Relaxed structures from a DFT study of Pd on Ru's site at the top of the slip by [001] on (110) in RuAl (Pm-3m)

They can include metastable forms and reference structures, such as a clean host or a free molecule. Learned potentials proposed many of the starting structures, and made any amorphous part.

A guest at one site (Al60PdRu59, net moment 3.1 μB), relaxed in r2SCAN with the slip held:
120
Lattice="0 8.4377 0 -8.9495 0 0 -1.4916 0 21.4073" pbc="T T T"
Al -7.461 0 1.018
Al -4.475 0.001 1.015
Al -1.49 0 1.018
Ru -8.95 2.109 1.04
Ru -5.969 2.109 1.037
Ru -2.98 2.109 1.037
Al -7.461 4.219 1.018
Al -4.475 4.218 1.015
Al -1.49 4.219 1.018
Ru -8.949 6.328 1.042
Ru -5.967 6.328 1.043
Ru -2.981 6.328 1.043
Ru -2.984 0 3.119
Al -4.475 2.109 3.144
Ru -8.949 4.222 3.126
Ru -5.966 4.22 3.119
Ru -2.984 4.219 3.119
Ru -8.949 8.435 3.126
Ru -5.966 8.437 3.119
Al -7.464 2.109 3.158
Al -1.486 2.109 3.159
Al -7.462 6.328 3.164
Al -4.474 6.328 3.16
Al -1.489 6.328 3.164
Al -7.457 0.001 5.226
Al -1.492 0.001 5.225
Ru -5.958 2.109 5.25
Al -7.457 4.218 5.226
Al -4.476 4.223 5.225
Al -1.492 4.218 5.225
Al -4.476 8.434 5.225
Ru -8.949 2.109 5.282
Ru -2.992 2.109 5.251
Ru -8.949 6.328 5.277
Ru -5.968 6.328 5.267
Ru -2.982 6.328 5.269
Ru -8.949 0.013 7.35
Ru -8.949 4.206 7.35
Ru -5.969 4.224 7.335
Ru -2.979 4.224 7.333
Ru -5.969 8.432 7.335
Ru -2.979 8.433 7.333
Al -7.409 2.109 7.362
Al -4.476 2.109 7.37
Al -1.541 2.109 7.36
Al -7.462 6.328 7.398
Al -4.475 6.328 7.384
Al -1.488 6.328 7.398
Al -7.429 4.239 9.319
Al -4.474 4.229 9.295
Al -1.521 4.24 9.317
Al -7.429 8.417 9.319
Al -4.474 8.428 9.295
Al -1.521 8.416 9.317
Pd -8.95 2.109 9.569
Ru -5.926 2.109 9.607
Ru -3.023 2.109 9.604
Ru -8.951 6.328 9.626
Ru -5.956 6.328 9.629
Ru -2.994 6.328 9.628
Ru -4.475 0.005 11.736
Ru -4.475 4.214 11.736
Ru -7.427 4.24 11.771
Ru -1.52 4.239 11.768
Ru -7.427 8.416 11.771
Ru -1.52 8.417 11.768
Al -8.95 2.109 12.027
Al -5.967 2.109 12.048
Al -2.986 2.109 12.046
Al -8.95 6.328 12.07
Al -5.953 6.328 12.075
Al -2.996 6.328 12.074
Al -5.963 0.003 13.979
Al -2.985 0.002 13.977
Ru -7.463 2.109 14.012
Ru -4.475 2.109 14.02
Ru -1.489 2.109 14.01
Al -8.949 4.221 13.957
Al -5.963 4.216 13.979
Al -2.985 4.216 13.977
Ru -7.457 6.328 14.039
Ru -4.475 6.328 14.044
Ru -1.494 6.328 14.039
Al -8.949 8.436 13.957
Ru -7.462 0.002 16.092
Ru -4.475 0.002 16.095
Ru -1.487 0 16.091
Al -8.95 2.109 16.126
Al -5.97 2.109 16.129
Al -2.979 2.109 16.129
Ru -7.462 4.217 16.092
Ru -4.475 4.217 16.095
Ru -1.487 4.218 16.091
Al -8.948 6.328 16.142
Al -5.969 6.328 16.147
Al -2.982 6.328 16.147
Al -8.95 0 18.204
Al -5.968 0.001 18.202
Al -2.981 0.001 18.201
Ru -7.459 2.109 18.237
Ru -4.475 2.109 18.236
Ru -1.491 2.109 18.235
Al -8.95 4.219 18.204
Al -5.968 4.218 18.202
Al -2.981 4.218 18.201
Ru -7.458 6.328 18.245
Ru -4.475 6.328 18.246
Ru -1.491 6.328 18.243
Ru -7.459 0 20.321
Ru -4.474 0.001 20.319
Ru -1.492 0 20.319
Al -8.951 2.109 20.342
Al -5.966 2.109 20.341
Al -2.981 2.109 20.339
Ru -7.459 4.218 20.321
Ru -4.474 4.218 20.319
Ru -1.492 4.219 20.319
Al -8.95 6.328 20.347
Al -5.966 6.328 20.348
Al -2.982 6.328 20.346

A guest at one site (Al60PdRu59, net moment 4.9 μB), relaxed in r2SCAN with the slip held:
120
Lattice="0 8.4377 0 -8.9495 0 0 -1.4916 0 21.4073" pbc="T T T"
Al -7.463 0 1.011
Al -4.475 0 0.996
Al -1.488 0 1.011
Ru -8.949 2.112 1.04
Ru -5.967 2.11 1.041
Ru -2.982 2.11 1.041
Al -7.464 4.219 1.025
Al -4.475 4.219 1.018
Al -1.485 4.219 1.025
Ru -8.949 6.326 1.04
Ru -5.967 6.327 1.041
Ru -2.982 6.327 1.041
Ru -8.95 0 3.116
Ru -5.954 0 3.098
Ru -2.996 0 3.098
Ru -8.95 4.219 3.137
Ru -5.966 4.219 3.12
Ru -2.982 4.219 3.121
Al -7.462 2.111 3.162
Al -4.474 2.115 3.16
Al -1.488 2.11 3.162
Al -7.462 6.327 3.162
Al -4.474 6.322 3.16
Al -1.488 6.327 3.162
Al -7.425 0 5.17
Al -4.475 0 5.216
Al -1.525 0 5.169
Al -7.464 4.219 5.233
Al -4.475 4.219 5.223
Al -1.486 4.219 5.234
Ru -8.949 2.088 5.285
Ru -5.968 2.11 5.268
Ru -2.982 2.109 5.268
Ru -5.968 6.328 5.268
Ru -2.982 6.328 5.268
Ru -8.949 6.35 5.285
Pd -8.949 0 7.335
Ru -5.989 0 7.33
Ru -2.959 0 7.331
Ru -5.954 4.219 7.344
Ru -2.994 4.219 7.343
Al -4.476 2.103 7.383
Al -7.431 2.15 7.392
Al -1.52 2.151 7.391
Ru -8.949 4.219 7.353
Al -7.431 6.287 7.392
Al -4.476 6.335 7.383
Al -1.52 6.287 7.391
Al -7.42 0 9.334
Al -4.474 0 9.294
Al -1.528 0 9.336
Al -7.459 4.219 9.318
Al -4.474 4.219 9.312
Al -1.49 4.219 9.318
Ru -8.951 2.085 9.607
Ru -5.962 2.11 9.611
Ru -2.988 2.11 9.61
Ru -5.962 6.327 9.611
Ru -2.988 6.328 9.61
Ru -8.951 6.353 9.607
Ru -4.473 0 11.741
Ru -4.475 4.219 11.748
Ru -7.465 0 11.76
Ru -1.488 0 11.761
Ru -7.458 4.219 11.761
Ru -1.486 4.219 11.76
Al -8.95 2.112 12.054
Al -5.966 2.109 12.057
Al -2.984 2.111 12.057
Al -8.95 6.325 12.054
Al -5.966 6.329 12.057
Al -2.984 6.327 12.057
Al -8.949 0 13.981
Al -5.965 0 13.973
Al -2.984 0 13.975
Ru -7.459 2.11 14.025
Ru -4.475 2.11 14.025
Ru -1.492 2.11 14.025
Al -8.949 4.219 13.983
Al -5.964 4.219 13.977
Al -2.983 4.219 13.977
Ru -7.459 6.328 14.025
Ru -4.475 6.328 14.025
Ru -1.492 6.328 14.025
Ru -7.457 0 16.093
Ru -4.476 0 16.092
Ru -1.492 0 16.093
Al -8.949 2.11 16.136
Al -5.966 2.109 16.136
Al -2.984 2.109 16.136
Ru -7.456 4.219 16.096
Ru -4.475 4.219 16.095
Ru -1.493 4.219 16.097
Al -8.949 6.328 16.136
Al -5.966 6.328 16.136
Al -2.984 6.329 16.136
Al -8.949 0 18.198
Al -5.966 0 18.2
Al -2.984 0 18.197
Ru -7.458 2.11 18.241
Ru -4.475 2.11 18.241
Ru -1.492 2.11 18.24
Al -8.949 4.219 18.202
Al -5.966 4.219 18.206
Al -2.984 4.219 18.203
Ru -7.458 6.328 18.241
Ru -4.475 6.328 18.241
Ru -1.492 6.328 18.24
Ru -7.461 0 20.314
Ru -4.473 0 20.315
Ru -1.492 0 20.314
Al -8.95 2.11 20.344
Al -5.966 2.11 20.344
Al -2.982 2.11 20.344
Ru -7.46 4.219 20.323
Ru -4.473 4.219 20.323
Ru -1.491 4.219 20.32
Al -8.95 6.328 20.344
Al -5.966 6.328 20.344
Al -2.982 6.328 20.344

A guest at one site (Al60PdRu59, net moment 5 μB), relaxed in r2SCAN with the slip held:
120
Lattice="0 8.4377 0 -8.9495 0 0 -1.4916 0 21.4073" pbc="T T T"
Al -7.463 0 1.023
Al -1.487 0 1.022
Ru -8.949 2.109 1.037
Ru -5.955 2.109 1.024
Ru -2.994 2.109 1.024
Al -7.463 4.219 1.023
Al -4.475 4.224 1.018
Al -1.487 4.219 1.022
Ru -8.949 6.328 1.044
Ru -5.968 6.328 1.035
Ru -2.982 6.328 1.035
Al -4.475 8.433 1.018
Ru -8.95 0.017 3.141
Al -7.426 2.109 3.115
Al -1.523 2.109 3.115
Ru -8.95 4.202 3.141
Ru -5.966 4.22 3.119
Ru -2.983 4.22 3.119
Al -4.475 6.328 3.145
Ru -5.966 8.436 3.119
Ru -2.983 8.436 3.119
Al -4.475 2.109 3.164
Al -7.462 6.328 3.159
Al -1.488 6.328 3.159
Al -4.474 0.019 5.226
Al -4.474 4.199 5.226
Al -7.429 4.262 5.227
Al -1.521 4.262 5.227
Al -7.429 8.395 5.227
Al -1.521 8.395 5.227
Pd -8.949 2.109 5.265
Ru -5.993 2.109 5.27
Ru -2.956 2.109 5.269
Ru -8.95 6.328 5.267
Ru -5.942 6.328 5.266
Ru -3.008 6.328 5.267
Ru -8.949 0.028 7.326
Ru -8.949 4.191 7.326
Ru -5.966 4.221 7.342
Ru -2.982 4.222 7.342
Ru -5.966 8.436 7.342
Ru -2.982 8.435 7.342
Al -7.425 2.109 7.436
Al -4.475 2.109 7.38
Al -1.526 2.109 7.435
Al -7.464 6.328 7.377
Al -4.476 6.328 7.398
Al -1.486 6.328 7.378
Al -7.458 0.001 9.304
Al -1.491 0.001 9.304
Al -7.458 4.218 9.304
Al -4.474 4.224 9.309
Al -1.491 4.218 9.304
Al -4.474 8.432 9.309
Ru -8.95 2.109 9.615
Ru -5.951 2.109 9.625
Ru -2.998 2.109 9.625
Ru -8.95 6.328 9.604
Ru -5.971 6.328 9.616
Ru -2.98 6.328 9.615
Ru -1.491 -0.001 11.747
Ru -7.458 4.22 11.747
Ru -1.491 4.219 11.747
Ru -7.458 8.437 11.747
Ru -4.475 0.002 11.752
Ru -4.475 4.217 11.752
Al -8.95 2.109 12.058
Al -5.968 2.109 12.064
Al -2.983 2.109 12.064
Al -8.95 6.328 12.053
Al -5.965 6.328 12.058
Al -2.985 6.328 12.058
Al -8.949 -0.001 13.974
Al -5.966 0 13.976
Al -2.982 0 13.975
Ru -7.46 2.109 14.026
Ru -4.476 2.109 14.028
Ru -1.491 2.109 14.026
Al -8.949 4.22 13.974
Al -5.966 4.219 13.976
Al -2.982 4.219 13.975
Ru -7.459 6.328 14.023
Ru -4.476 6.328 14.026
Ru -1.492 6.328 14.024
Ru -7.458 -0.001 16.093
Ru -4.475 0 16.094
Ru -1.491 -0.001 16.094
Al -8.949 2.109 16.135
Al -5.967 2.109 16.137
Al -2.982 2.109 16.135
Ru -7.458 4.219 16.093
Ru -4.475 4.219 16.094
Ru -1.491 4.22 16.094
Al -8.949 6.328 16.135
Al -5.967 6.328 16.137
Al -2.983 6.328 16.135
Al -8.95 -0.001 18.202
Al -5.967 0 18.202
Al -2.983 0 18.202
Ru -7.46 2.109 18.237
Ru -4.472 2.109 18.237
Ru -1.491 2.109 18.238
Al -8.95 4.219 18.202
Al -5.967 4.219 18.202
Al -2.983 4.219 18.202
Ru -7.459 6.328 18.241
Ru -4.474 6.328 18.242
Ru -1.492 6.328 18.239
Ru -7.459 -0.001 20.321
Ru -4.474 -0.001 20.32
Al -8.952 2.109 20.341
Al -5.966 2.109 20.328
Al -2.98 2.109 20.341
Ru -7.459 4.22 20.321
Ru -4.474 4.22 20.32
Ru -1.492 4.221 20.319
Al -8.954 6.328 20.346
Al -5.966 6.328 20.342
Al -2.979 6.328 20.346
Ru -1.492 8.436 20.319

A guest at one site (Al60PdRu59, net moment 4.8 μB), relaxed in r2SCAN with the slip held:
120
Lattice="0 8.4377 0 -8.9495 0 0 -1.4916 0 21.4073" pbc="T T T"
Al -7.432 0 0.979
Al -4.475 0 1.023
Al -1.519 0 0.978
Ru -5.967 2.111 1.037
Ru -2.982 2.111 1.037
Al -7.462 4.219 1.021
Al -4.475 4.219 1.003
Al -1.488 4.219 1.021
Ru -5.967 6.327 1.037
Ru -2.982 6.327 1.037
Ru -8.949 2.094 1.051
Ru -8.949 6.343 1.051
Pd -8.95 0 3.131
Ru -5.99 0 3.122
Ru -2.958 0 3.123
Ru -8.949 4.219 3.125
Ru -5.941 4.219 3.12
Ru -3.009 4.219 3.121
Al -7.431 2.149 3.157
Al -4.475 2.09 3.159
Al -1.519 2.15 3.158
Al -7.431 6.288 3.157
Al -4.475 6.348 3.159
Al -1.519 6.287 3.158
Al -4.475 0 5.224
Al -7.459 4.219 5.225
Al -4.475 4.219 5.239
Al -1.491 4.219 5.225
Al -7.427 0 5.269
Al -1.522 0 5.27
Ru -8.949 2.094 5.252
Ru -5.967 2.111 5.27
Ru -2.983 2.111 5.27
Ru -8.949 6.343 5.252
Ru -5.967 6.327 5.27
Ru -2.983 6.327 5.27
Ru -8.948 0 7.343
Ru -8.949 4.219 7.333
Ru -5.966 4.219 7.342
Ru -2.982 4.219 7.342
Ru -5.957 0 7.353
Ru -2.99 0 7.354
Al -7.461 2.11 7.382
Al -4.476 2.112 7.389
Al -1.49 2.11 7.382
Al -7.461 6.328 7.382
Al -4.476 6.326 7.389
Al -1.49 6.328 7.382
Al -7.459 0 9.309
Al -4.475 0 9.321
Al -1.489 0 9.309
Al -7.46 4.219 9.303
Al -4.474 4.219 9.308
Al -1.489 4.219 9.303
Ru -8.95 2.112 9.612
Ru -5.969 2.11 9.616
Ru -2.981 2.111 9.617
Ru -8.95 6.326 9.612
Ru -5.969 6.327 9.616
Ru -2.981 6.327 9.617
Ru -7.456 0 11.749
Ru -1.491 0 11.75
Ru -7.456 4.219 11.746
Ru -1.492 4.219 11.746
Ru -4.475 0 11.758
Ru -4.475 4.219 11.75
Al -8.95 2.11 12.056
Al -5.967 2.11 12.058
Al -2.984 2.11 12.058
Al -8.95 6.328 12.056
Al -5.967 6.328 12.058
Al -2.984 6.328 12.058
Al -8.949 0 13.971
Al -5.966 0 13.976
Al -2.982 0 13.973
Ru -7.459 2.11 14.025
Ru -4.476 2.11 14.025
Ru -1.492 2.11 14.025
Al -8.948 4.219 13.971
Al -5.966 4.219 13.975
Al -2.983 4.219 13.973
Ru -7.459 6.328 14.025
Ru -4.476 6.328 14.025
Ru -1.492 6.327 14.025
Ru -7.461 0 16.09
Ru -4.473 0 16.091
Ru -1.491 0 16.091
Al -8.949 2.11 16.136
Al -5.966 2.109 16.135
Al -2.983 2.11 16.135
Ru -7.458 4.219 16.093
Ru -4.474 4.219 16.094
Ru -1.492 4.219 16.09
Al -8.949 6.327 16.136
Al -5.966 6.329 16.135
Al -2.983 6.328 16.135
Al -8.952 0 18.2
Al -5.966 0 18.188
Al -2.981 0 18.199
Ru -7.458 2.11 18.241
Ru -4.474 2.11 18.241
Ru -1.492 2.111 18.239
Al -8.955 4.219 18.202
Al -5.966 4.219 18.2
Al -2.978 4.219 18.203
Ru -7.458 6.327 18.241
Ru -4.474 6.327 18.241
Ru -1.492 6.327 18.239
Ru -7.448 0 20.306
Ru -4.485 0 20.305
Ru -1.492 0 20.317
Al -8.953 2.11 20.346
Al -5.966 2.114 20.345
Al -2.979 2.11 20.346
Ru -7.46 4.219 20.314
Ru -4.473 4.219 20.314
Ru -1.491 4.219 20.324
Al -8.953 6.328 20.346
Al -5.966 6.324 20.345
Al -2.979 6.328 20.346

A guest at one site (Al60PdRu59, net moment 4.7 μB), relaxed in r2SCAN with the slip held:
120
Lattice="0 8.4377 0 -8.9495 0 0 -1.4916 0 21.4073" pbc="T T T"
Al -4.475 0.017 1.018
Pd -8.95 2.109 1.035
Ru -5.988 2.109 1.04
Ru -2.96 2.109 1.041
Al -4.475 4.202 1.018
Al -7.433 4.258 1.019
Al -1.517 4.258 1.019
Ru -8.949 6.328 1.039
Ru -5.944 6.328 1.041
Ru -3.005 6.328 1.041
Al -7.433 8.399 1.019
Al -1.517 8.398 1.019
Ru -8.95 0.016 3.112
Ru -2.982 -0.001 3.124
Ru -8.95 4.203 3.112
Ru -5.967 4.22 3.124
Ru -2.982 4.22 3.124
Ru -5.967 8.437 3.124
Al -7.432 2.109 3.199
Al -4.475 2.109 3.156
Al -1.518 2.109 3.2
Al -7.462 6.328 3.157
Al -4.474 6.328 3.171
Al -1.488 6.328 3.157
Al -7.462 -0.001 5.225
Al -7.462 4.22 5.225
Al -4.475 4.224 5.226
Al -1.487 4.22 5.225
Al -4.475 8.433 5.226
Al -1.487 8.437 5.225
Ru -8.949 2.109 5.27
Ru -5.956 2.109 5.283
Ru -2.994 2.109 5.284
Ru -8.949 6.328 5.263
Ru -5.968 6.328 5.273
Ru -2.982 6.328 5.274
Ru -5.966 0 7.338
Ru -2.982 -0.001 7.337
Ru -8.949 4.22 7.339
Ru -5.966 4.219 7.338
Ru -2.982 4.219 7.337
Ru -8.949 8.436 7.339
Al -7.462 2.109 7.39
Al -4.476 2.109 7.404
Al -1.489 2.109 7.389
Al -7.463 6.328 7.385
Al -4.476 6.328 7.391
Al -1.487 6.328 7.385
Al -7.458 0 9.306
Al -1.49 0 9.305
Al -7.458 4.219 9.306
Al -4.474 4.22 9.306
Al -1.49 4.219 9.305
Al -4.474 8.437 9.306
Ru -8.951 2.109 9.613
Ru -5.969 2.109 9.616
Ru -2.981 2.109 9.615
Ru -8.951 6.328 9.615
Ru -5.969 6.328 9.616
Ru -2.981 6.328 9.615
Ru -7.457 -0.001 11.749
Ru -4.475 0 11.748
Ru -7.457 4.219 11.749
Ru -4.475 4.219 11.748
Ru -1.491 4.22 11.747
Ru -1.491 8.437 11.747
Al -8.951 2.109 12.054
Al -5.967 2.109 12.056
Al -2.982 2.109 12.055
Al -8.95 6.328 12.057
Al -5.967 6.328 12.058
Al -2.984 6.328 12.057
Al -8.949 0 13.973
Al -5.965 0 13.974
Al -2.982 0 13.973
Ru -7.461 2.109 14.021
Ru -4.474 2.109 14.021
Ru -1.492 2.109 14.024
Al -8.949 4.219 13.973
Al -5.965 4.218 13.974
Al -2.982 4.219 13.973
Ru -7.459 6.328 14.026
Ru -4.475 6.328 14.025
Ru -1.492 6.328 14.025
Al -8.952 2.109 16.132
Al -5.966 2.109 16.12
Al -2.982 2.109 16.132
Ru -7.458 4.22 16.093
Ru -4.474 4.22 16.093
Ru -1.492 4.22 16.092
Al -8.954 6.328 16.139
Al -5.966 6.328 16.135
Al -2.979 6.328 16.138
Ru -7.458 8.437 16.093
Ru -4.474 8.437 16.093
Ru -1.492 8.436 16.092
Al -8.953 0 18.205
Al -2.979 0 18.205
Ru -7.447 2.109 18.224
Ru -4.486 2.109 18.224
Ru -1.492 2.109 18.236
Al -8.953 4.219 18.205
Al -5.966 4.223 18.203
Al -2.979 4.219 18.205
Ru -7.458 6.328 18.236
Ru -4.474 6.328 18.236
Ru -1.491 6.328 18.244
Al -5.966 8.433 18.203
Ru -1.492 0.013 20.333
Al -8.921 2.109 20.301
Al -5.966 2.109 20.347
Al -3.011 2.109 20.301
Ru -7.459 4.22 20.318
Ru -4.474 4.22 20.319
Ru -1.492 4.206 20.333
Al -8.952 6.328 20.344
Al -5.966 6.328 20.334
Al -2.98 6.328 20.344
Ru -7.459 8.437 20.318
Ru -4.474 8.437 20.319
